Relaxed structures: Pm-3m ThTe(100) on I4/mcm Nb5Si3(110)

10 cells of ThTe(100) on 4 of Nb5Si3(110), with [010] along [1-1-1]; the film is strained by +0.3% and −3.7% in the plane and +2.0% along its normal. The learned potential PET-MAD placed the film on the substrate, for up to three pairs of terminations. DFT then relaxed up to 6 Å on each side of the interface, with the rest of the substrate held and the rest of the film rigid, and the same atoms of each slab alone.

The interface (80 Nb, 48 Si, 30 Te and 30 Th atoms), relaxed in r2SCAN+rVV10:
188
Lattice="-2.5257 7.0929 0 -17.6802 -7.0929 0 0 0 38.4" pbc="T T F"
Nb -17.683 -6.249 6.848
Nb -17.682 -0.853 6.85
Nb -12.631 -0.853 6.85
Nb -7.579 -0.853 6.85
Nb -2.528 -0.853 6.85
Nb -15.157 0.844 6.848
Nb -10.106 0.844 6.848
Nb -5.054 0.844 6.848
Si -17.678 -3.546 7.419
Si -12.627 -3.546 7.419
Si -10.101 3.547 7.419
Si -5.049 3.547 7.419
Nb -15.153 -5.037 7.874
Nb -15.156 -2.058 7.878
Nb -10.105 -2.058 7.878
Nb -12.628 2.056 7.874
Nb -7.576 2.056 7.874
Nb -2.525 2.056 7.874
Nb -7.579 5.035 7.878
Nb -2.528 5.035 7.878
Si -18.943 -0.001 8.897
Si -16.417 0 8.898
Si -13.892 -0.001 8.897
Si -11.366 0 8.898
Si -8.84 -0.001 8.897
Si -6.314 0 8.898
Si -3.789 0 8.897
Si -1.263 0 8.898
Nb -17.677 -4.978 9.79
Nb -12.626 -4.978 9.79
Nb -17.679 -2.113 9.793
Nb -12.628 -2.113 9.793
Nb -7.576 -2.113 9.793
Nb -10.1 2.115 9.79
Nb -5.048 2.115 9.79
Nb -5.05 4.98 9.793
Si -15.154 -3.549 10.052
Si -10.102 -3.549 10.052
Si -7.577 3.544 10.052
Si -2.525 3.544 10.052
Nb -15.153 -6.066 10.946
Nb -15.152 -1.028 10.946
Nb -10.101 -1.028 10.946
Nb -5.049 -1.028 10.946
Nb -12.627 1.027 10.946
Nb -7.575 1.027 10.946
Nb -2.524 1.027 10.946
Nb -2.523 6.064 10.946
Si -17.68 -5.88 12.36
Nb -16.417 -3.546 12.36
Nb -13.892 -3.546 12.36
Nb -11.366 -3.546 12.36
Nb -8.84 -3.546 12.36
Si -17.68 -1.213 12.36
Si -12.629 -1.213 12.36
Si -7.577 -1.213 12.36
Si -15.155 1.213 12.36
Si -10.103 1.213 12.36
Si -5.051 1.213 12.36
Nb -8.84 3.546 12.36
Nb -6.314 3.546 12.36
Nb -3.789 3.546 12.36
Nb -1.263 3.546 12.36
Si -5.051 5.88 12.36
Nb -15.155 -1.012 13.812
Nb -10.103 -1.012 13.812
Nb -5.051 -1.012 13.812
Nb -17.68 1.012 13.812
Nb -12.629 1.012 13.812
Nb -7.577 1.012 13.812
Nb -2.526 1.012 13.812
Nb -2.526 6.081 13.812
Si -15.153 -3.555 14.688
Si -10.11 -3.535 14.703
Si -7.579 3.516 14.677
Si -2.522 3.559 14.707
Nb -17.69 -5.006 14.878
Nb -12.638 -5.009 14.882
Nb -17.675 -2.075 14.883
Nb -12.622 -2.078 14.88
Nb -7.573 -2.085 14.889
Nb -10.123 2.073 14.889
Nb -5.06 2.091 14.89
Nb -5.033 5.021 14.89
Si -18.946 0.006 15.922
Si -16.422 0.006 15.915
Si -13.892 0.004 15.915
Si -11.37 -0.017 15.935
Si -8.839 -0.01 15.943
Si -6.306 0.015 15.93
Si -3.796 0.023 15.933
Si -1.261 0.018 15.923
Nb -7.563 4.978 16.791
Nb -15.161 -5.005 16.905
Nb -15.164 -2.091 16.858
Nb -12.623 2.092 16.89
Nb -7.599 2.08 16.938
Nb -2.543 2.115 16.91
Nb -2.523 5.037 16.95
Si -17.709 -3.545 17.041
Si -12.584 -3.545 17.042
Nb -10.087 -2.096 16.964
Si -10.085 3.524 17.072
Si -5.081 3.563 17.069
Nb -17.68 -6.067 18.034
Nb -17.672 -1.016 18.025
Nb -12.686 -1.028 18.025
Nb -7.504 -1.043 18.031
Nb -2.52 -0.952 18.036
Nb -15.146 1.024 18.012
Nb -10.134 0.983 18.073
Nb -5.061 1.054 18.081
Nb -13.919 -3.565 19.238
Si -4.961 -1.26 19.206
Nb -16.406 -3.565 19.262
Nb -18.899 -3.49 19.344
Nb -11.343 3.519 19.333
Nb -6.352 3.54 19.34
Nb -3.843 3.649 19.303
Nb -11.406 -3.518 19.366
Si -15.268 -1.194 19.413
Nb -8.84 3.503 19.371
Si -15.098 -5.938 19.53
Si -7.677 1.11 19.549
Si -12.658 1.202 19.469
Si -2.48 1.341 19.498
Si -10.095 -1.213 19.566
Si -2.535 5.927 19.627
Th -17.571 -5.703 21.359
Th -6.658 -1.198 21.447
Th -2.938 -0.894 21.356
Th -15.085 1.473 21.358
Th -13.191 -1.572 21.464
Th -17.558 -1.503 21.495
Th -10.339 1.058 21.498
Th -9.617 -2.774 22.13
Th -6.962 2.416 22.12
Th -3.24 3.336 22.076
Te -15.247 -3.027 23.773
Te -4.61 0.938 23.782
Te -2.362 6.039 23.782
Te -12.925 1.762 23.881
Te -9.462 3.366 23.879
Te -8.284 -0.179 23.952
Te -16.574 0.445 23.993
Te -1.015 2.535 24.106
Te -5.789 4.583 24.091
Te -11.683 -1.658 24.181
Th -16.359 -5.603 25.848
Th -12.866 -4.186 25.755
Th -17.609 -2.039 25.813
Th -5.765 -1.351 25.807
Th -14.132 -0.638 25.801
Th -2.211 0.029 25.813
Th -9.299 -2.763 25.899
Th -10.579 0.802 25.892
Th -7.017 2.191 25.873
Th -3.429 3.579 25.869
Te -15.228 -3.125 27.811
Te -11.692 -1.707 27.811
Te -8.156 -0.288 27.811
Te -16.491 0.421 27.811
Te -4.62 1.13 27.811
Te -12.955 1.84 27.811
Te -1.084 2.549 27.811
Te -9.419 3.258 27.811
Te -5.883 4.677 27.811
Te -2.347 6.095 27.811
Th -16.371 -5.618 29.882
Th -12.835 -4.199 29.882
Th -9.299 -2.78 29.882
Th -17.634 -2.071 29.882
Th -5.763 -1.362 29.882
Th -14.098 -0.653 29.882
Th -2.227 0.057 29.882
Th -10.562 0.766 29.882
Th -7.026 2.185 29.882
Th -3.49 3.603 29.882
Te -15.235 -3.132 31.638
Te -11.699 -1.713 31.638
Te -8.163 -0.294 31.638
Te -16.498 0.415 31.638
Te -4.627 1.124 31.638
Te -12.962 1.833 31.638
Te -1.091 2.543 31.638
Te -9.426 3.252 31.638
Te -5.89 4.671 31.638
Te -2.354 6.089 31.638

The strained slab of Pm-3m ThTe(100) alone (30 Te and 30 Th atoms), relaxed in r2SCAN+rVV10:
60
Lattice="-2.5257 7.0929 0 -17.6802 -7.0929 0 0 0 23.04" pbc="T T F"
Th -16.474 -5.511 6.708
Th -12.938 -4.093 6.708
Th -9.402 -2.674 6.708
Th -17.737 -1.965 6.708
Th -5.867 -1.256 6.708
Th -14.201 -0.546 6.708
Th -2.33 0.163 6.708
Th -10.665 0.872 6.708
Th -7.13 2.29 6.708
Th -3.593 3.709 6.708
Te -15.338 -3.029 8.546
Te -11.802 -1.61 8.546
Te -8.266 -0.192 8.546
Te -16.601 0.518 8.546
Te -4.73 1.227 8.546
Te -13.065 1.936 8.546
Te -1.194 2.646 8.546
Te -9.528 3.355 8.546
Te -5.993 4.774 8.546
Te -2.457 6.192 8.546
Th -16.474 -5.512 10.497
Th -12.938 -4.094 10.497
Th -9.402 -2.675 10.497
Th -17.737 -1.966 10.497
Th -5.866 -1.257 10.497
Th -14.201 -0.547 10.497
Th -2.33 0.162 10.497
Th -10.665 0.871 10.497
Th -7.129 2.29 10.497
Th -3.593 3.708 10.497
Te -15.338 -3.03 12.453
Te -11.802 -1.612 12.453
Te -8.266 -0.193 12.453
Te -16.601 0.516 12.453
Te -4.73 1.225 12.453
Te -13.065 1.935 12.453
Te -1.194 2.644 12.453
Te -9.529 3.353 12.453
Te -5.993 4.772 12.453
Te -2.457 6.19 12.453
Th -16.481 -5.523 14.524
Th -12.945 -4.104 14.524
Th -9.408 -2.685 14.524
Th -17.743 -1.976 14.524
Th -5.872 -1.267 14.524
Th -14.207 -0.558 14.524
Th -2.336 0.152 14.524
Th -10.671 0.861 14.524
Th -7.135 2.28 14.524
Th -3.599 3.698 14.524
Te -15.345 -3.037 16.28
Te -11.809 -1.618 16.28
Te -8.273 -0.199 16.28
Te -16.608 0.51 16.28
Te -4.737 1.219 16.28
Te -13.072 1.928 16.28
Te -1.201 2.638 16.28
Te -9.536 3.347 16.28
Te -6 4.766 16.28
Te -2.463 6.184 16.28

The interface (80 Nb, 48 Si, 30 Te and 30 Th atoms), relaxed in r2SCAN+rVV10:
188
Lattice="-2.5257 7.0929 0 -17.6802 -7.0929 0 0 0 38.4" pbc="T T F"
Si -17.682 -5.832 6.903
Nb -16.402 -3.546 6.942
Nb -13.907 -3.547 6.945
Nb -11.351 -3.546 6.942
Nb -8.855 -3.547 6.945
Si -17.682 -1.258 6.904
Si -12.63 -1.258 6.904
Si -7.579 -1.258 6.904
Si -15.156 1.261 6.903
Si -10.105 1.261 6.903
Si -5.053 1.261 6.903
Nb -8.825 3.547 6.942
Nb -6.33 3.546 6.945
Nb -3.773 3.547 6.942
Nb -1.278 3.546 6.945
Si -5.053 5.835 6.904
Nb -15.155 -6.062 8.18
Nb -15.155 -1.025 8.176
Nb -10.103 -1.025 8.176
Nb -5.052 -1.025 8.176
Nb -12.629 1.031 8.18
Nb -7.577 1.031 8.18
Nb -2.526 1.031 8.18
Nb -2.526 6.068 8.176
Si -15.158 -3.544 9.204
Si -10.107 -3.544 9.204
Si -7.581 3.549 9.204
Si -2.529 3.549 9.204
Nb -17.681 -4.965 9.403
Nb -12.63 -4.965 9.403
Nb -17.684 -2.128 9.403
Nb -12.632 -2.128 9.403
Nb -7.581 -2.128 9.403
Nb -10.104 2.128 9.403
Nb -5.052 2.128 9.403
Nb -5.055 4.965 9.403
Si -18.944 -0.001 10.32
Si -16.419 -0.001 10.321
Si -13.892 -0.001 10.32
Si -11.368 -0.001 10.321
Si -8.841 -0.001 10.32
Si -6.316 -0.001 10.321
Si -3.789 -0.001 10.32
Si -1.264 -0.001 10.321
Nb -15.153 -5.018 11.375
Nb -15.156 -2.073 11.377
Nb -10.104 -2.073 11.377
Nb -12.627 2.075 11.375
Nb -7.576 2.075 11.375
Nb -2.524 2.075 11.375
Nb -7.579 5.02 11.377
Nb -2.527 5.02 11.377
Si -17.68 -3.546 11.566
Si -12.629 -3.546 11.566
Si -10.103 3.546 11.566
Si -5.051 3.546 11.566
Nb -17.68 -6.081 12.448
Nb -17.68 -1.012 12.448
Nb -12.629 -1.012 12.448
Nb -7.577 -1.012 12.448
Nb -2.526 -1.012 12.448
Nb -15.155 1.012 12.448
Nb -10.103 1.012 12.448
Nb -5.051 1.012 12.448
Si -15.155 -5.88 13.9
Nb -16.417 -3.546 13.9
Nb -13.892 -3.546 13.9
Nb -11.366 -3.546 13.9
Nb -8.84 -3.546 13.9
Si -15.155 -1.213 13.9
Si -10.103 -1.213 13.9
Si -5.051 -1.213 13.9
Si -12.629 1.213 13.9
Si -7.577 1.213 13.9
Si -2.526 1.213 13.9
Nb -8.84 3.546 13.9
Nb -6.314 3.546 13.9
Nb -3.789 3.546 13.9
Nb -1.263 3.546 13.9
Si -2.526 5.88 13.9
Nb -17.695 -6.072 15.346
Nb -17.667 -1.022 15.349
Nb -7.593 -1.034 15.332
Nb -15.145 1.035 15.348
Nb -5.052 1.022 15.345
Nb -5.037 6.069 15.344
Nb -12.628 -1.001 15.368
Nb -10.106 0.994 15.355
Si -12.605 -3.515 16.249
Si -10.121 3.499 16.209
Si -17.663 -3.546 16.263
Si -5.074 3.534 16.252
Nb -15.163 -5.001 16.436
Nb -15.133 -2.08 16.433
Nb -2.518 2.096 16.449
Nb -7.56 4.989 16.449
Nb -10.111 -2.125 16.497
Nb -12.612 2.125 16.514
Nb -7.605 2.116 16.455
Nb -2.52 4.994 16.461
Si -18.949 0.004 17.39
Si -16.403 -0.001 17.427
Si -13.87 0.023 17.437
Si -11.359 -0.011 17.432
Si -8.852 -0.001 17.417
Si -6.323 0.01 17.384
Si -3.784 -0.002 17.401
Si -1.26 0 17.43
Nb -7.607 -2.106 18.304
Nb -12.602 -4.982 18.404
Nb -5.026 5.001 18.419
Nb -17.723 -5.006 18.473
Nb -17.675 -2.096 18.494
Nb -12.639 -2.101 18.53
Nb -10.095 2.096 18.476
Nb -5.056 2.095 18.496
Si -15.113 -3.514 18.629
Si -2.531 3.526 18.71
Si -7.672 3.523 18.754
Si -10.056 -3.528 19.005
Nb -15.204 -6.067 19.403
Nb -5.083 -1 19.407
Nb -15.1 -0.935 19.486
Nb -10.126 -0.893 19.519
Nb -12.525 0.921 19.524
Nb -7.547 0.916 19.468
Nb -2.576 0.907 19.485
Nb -2.453 6.132 19.461
Th -8.029 -2.673 21.282
Th -11.768 -4.275 21.442
Th -15.869 -3.704 21.397
Th -6.339 3.907 21.35
Th -17.173 -0.633 21.611
Th -5.173 0.693 21.638
Th -2.288 3.583 21.591
Th -12.974 -0.731 21.934
Th -9.389 0.835 21.944
Th -1.009 0.12 22.003
Te -10.485 -1.764 23.753
Te -11.824 1.875 23.779
Te -8.292 3.285 23.837
Te -17.647 -4.527 23.926
Te -13.991 -3.122 23.918
Te -7.064 -0.355 23.916
Te -15.257 0.509 23.902
Te -4.611 4.717 23.905
Te -3.336 1.222 24.039
Te -18.935 -1.052 24.062
Th -15.162 -5.587 25.748
Th -8.129 -2.771 25.735
Th -16.421 -2.038 25.717
Th -4.596 -1.341 25.718
Th -5.868 2.206 25.695
Th -11.629 -4.174 25.755
Th -12.897 -0.634 25.777
Th -9.392 0.789 25.773
Th -1.04 0.085 25.854
Th -2.307 3.624 25.852
Te -17.583 -4.531 27.744
Te -14.047 -3.112 27.744
Te -10.511 -1.693 27.744
Te -18.846 -0.984 27.744
Te -6.975 -0.275 27.744
Te -15.31 0.434 27.744
Te -3.439 1.144 27.744
Te -11.774 1.853 27.744
Te -8.238 3.272 27.744
Te -4.702 4.69 27.744
Th -15.19 -5.604 29.815
Th -11.654 -4.186 29.815
Th -8.118 -2.767 29.815
Th -16.453 -2.058 29.815
Th -4.582 -1.348 29.815
Th -12.917 -0.639 29.815
Th -1.046 0.07 29.815
Th -9.38 0.78 29.815
Th -5.845 2.198 29.815
Th -2.308 3.617 29.815
Te -17.59 -4.537 31.571
Te -14.054 -3.118 31.571
Te -10.518 -1.7 31.571
Te -18.853 -0.99 31.571
Te -6.982 -0.281 31.571
Te -15.317 0.428 31.571
Te -3.446 1.138 31.571
Te -11.781 1.847 31.571
Te -8.245 3.265 31.571
Te -4.709 4.684 31.571

The interface (80 Nb, 48 Si, 30 Te and 30 Th atoms), relaxed in r2SCAN+rVV10:
188
Lattice="-2.5257 7.0929 0 -17.6802 -7.0929 0 0 0 38.4" pbc="T T F"
Nb -17.678 -4.934 6.831
Nb -12.627 -4.934 6.831
Si -15.152 -3.548 6.798
Si -10.101 -3.548 6.798
Nb -17.68 -2.158 6.835
Nb -12.629 -2.158 6.835
Nb -7.577 -2.158 6.835
Nb -10.101 2.159 6.831
Nb -5.049 2.159 6.831
Si -7.575 3.545 6.798
Si -2.523 3.545 6.798
Nb -5.051 4.935 6.835
Nb -15.152 -6.059 7.836
Nb -15.15 -1.033 7.835
Nb -10.099 -1.033 7.835
Nb -5.048 -1.033 7.835
Nb -12.627 1.034 7.836
Nb -7.575 1.034 7.836
Nb -2.524 1.034 7.836
Nb -2.522 6.06 7.835
Si -17.682 -5.868 9.23
Nb -16.415 -3.547 9.215
Nb -13.898 -3.547 9.215
Nb -11.364 -3.547 9.215
Nb -8.846 -3.547 9.215
Si -17.686 -1.226 9.229
Si -12.635 -1.226 9.229
Si -7.583 -1.226 9.229
Si -15.156 1.225 9.23
Si -10.105 1.225 9.23
Si -5.053 1.225 9.23
Nb -8.838 3.546 9.215
Nb -6.32 3.546 9.215
Nb -3.787 3.546 9.215
Nb -1.269 3.546 9.215
Si -5.057 5.867 9.229
Nb -15.156 -1.006 10.659
Nb -10.105 -1.006 10.659
Nb -5.053 -1.006 10.659
Nb -17.681 1.008 10.657
Nb -12.63 1.008 10.657
Nb -7.578 1.008 10.657
Nb -2.527 1.008 10.657
Nb -2.527 6.087 10.659
Si -15.157 -3.546 11.549
Si -10.106 -3.546 11.549
Si -7.58 3.547 11.549
Si -2.528 3.547 11.549
Nb -17.68 -4.998 11.749
Nb -12.629 -4.998 11.749
Nb -17.68 -2.095 11.749
Nb -12.629 -2.095 11.749
Nb -7.577 -2.095 11.749
Nb -10.103 2.095 11.749
Nb -5.051 2.095 11.749
Nb -5.051 4.998 11.749
Si -18.943 0 12.761
Si -16.417 0 12.761
Si -13.892 0 12.761
Si -11.366 0 12.761
Si -8.84 0 12.761
Si -6.314 0 12.761
Si -3.789 0 12.761
Si -1.263 0 12.761
Nb -15.155 -4.998 13.773
Nb -15.155 -2.095 13.773
Nb -10.103 -2.095 13.773
Nb -12.629 2.095 13.773
Nb -7.577 2.095 13.773
Nb -2.526 2.095 13.773
Nb -7.577 4.998 13.773
Nb -2.526 4.998 13.773
Si -17.68 -3.546 13.974
Si -12.629 -3.546 13.974
Si -10.103 3.546 13.974
Si -5.051 3.546 13.974
Nb -17.674 -6.076 14.858
Nb -17.684 -1.01 14.865
Nb -12.637 -1.019 14.851
Nb -7.575 -1.007 14.869
Nb -2.532 -1.016 14.858
Nb -15.156 1.006 14.868
Nb -10.094 1.018 14.851
Nb -5.048 1.01 14.865
Si -15.176 -5.887 16.313
Nb -16.428 -3.556 16.338
Nb -13.902 -3.563 16.326
Nb -11.378 -3.555 16.304
Nb -18.941 -3.547 16.326
Nb -8.827 -3.541 16.304
Si -15.167 -1.218 16.328
Si -10.104 -1.214 16.264
Si -5.028 -1.207 16.312
Si -12.626 1.211 16.264
Si -7.564 1.217 16.329
Si -2.541 1.206 16.291
Nb -8.827 3.561 16.324
Nb -6.302 3.555 16.34
Nb -3.792 3.551 16.328
Si -2.511 5.89 16.292
Nb -17.668 -1.014 17.741
Nb -12.688 -1.003 17.667
Nb -10.043 0.998 17.669
Nb -5.064 1.016 17.737
Nb -17.712 -6.081 17.751
Nb -7.533 -0.983 17.805
Nb -15.195 0.979 17.807
Nb -5.018 6.084 17.75
Si -12.604 -3.501 18.71
Nb -10.028 -2.126 18.721
Nb -12.7 2.117 18.722
Si -10.124 3.496 18.704
Nb -15.117 -5.001 18.832
Si -17.699 -3.532 18.768
Nb -2.478 2.118 18.78
Si -5.032 3.531 18.777
Nb -7.606 5.002 18.831
Nb -2.579 4.987 18.785
Nb -15.131 -2.143 18.853
Nb -7.601 2.138 18.858
Si -11.365 -0.009 19.595
Si -18.947 0.031 19.728
Si -3.784 -0.023 19.724
Si -13.839 0.02 19.911
Si -8.888 -0.027 19.912
Si -1.265 0.012 19.934
Si -16.478 -0.135 19.965
Si -6.246 0.129 19.962
Th -12.919 -4.878 21.35
Th -7.26 -2.233 21.341
Th -17.401 -5.008 21.403
Th -5.312 5.028 21.404
Th -18.659 -2.101 21.455
Th -4.018 2.089 21.487
Th -10.81 -1.809 21.732
Th -11.884 1.798 21.726
Th -14.928 -1.56 22.12
Th -7.775 1.519 22.131
Te -1.843 1.752 23.918
Te -3.155 5.257 23.905
Te -8.844 -1.012 24.043
Te -17.285 -0.39 23.969
Te -5.397 0.327 23.956
Te -13.839 0.962 24.037
Te -15.951 -3.97 24.055
Te -12.575 -2.637 24.124
Te -10.112 2.586 24.129
Te -6.715 3.907 24.055
Th -17.166 -6.42 25.814
Th -18.434 -2.876 25.804
Th -2.988 -0.739 25.811
Th -11.343 -0.03 25.827
Th -4.241 2.807 25.811
Th -10.079 -3.575 25.875
Th -6.525 -2.112 25.947
Th -14.917 -1.488 25.932
Th -7.764 1.432 25.934
Th -13.628 -5.036 25.951
Te -16.013 -3.93 27.853
Te -12.477 -2.512 27.853
Te -8.941 -1.093 27.853
Te -17.276 -0.384 27.853
Te -5.404 0.326 27.853
Te -13.739 1.035 27.853
Te -1.868 1.744 27.853
Te -10.203 2.453 27.853
Te -6.667 3.872 27.853
Te -3.131 5.291 27.853
Th -17.155 -6.422 29.924
Th -13.619 -5.004 29.924
Th -10.083 -3.585 29.924
Th -18.418 -2.876 29.924
Th -6.547 -2.167 29.924
Th -14.882 -1.457 29.924
Th -3.011 -0.748 29.924
Th -11.346 -0.039 29.924
Th -7.81 1.38 29.924
Th -4.274 2.798 29.924
Te -16.019 -3.936 31.68
Te -12.483 -2.518 31.68
Te -8.947 -1.099 31.68
Te -17.282 -0.39 31.68
Te -5.411 0.319 31.68
Te -13.746 1.029 31.68
Te -1.875 1.738 31.68
Te -10.21 2.447 31.68
Te -6.674 3.866 31.68
Te -3.138 5.284 31.68
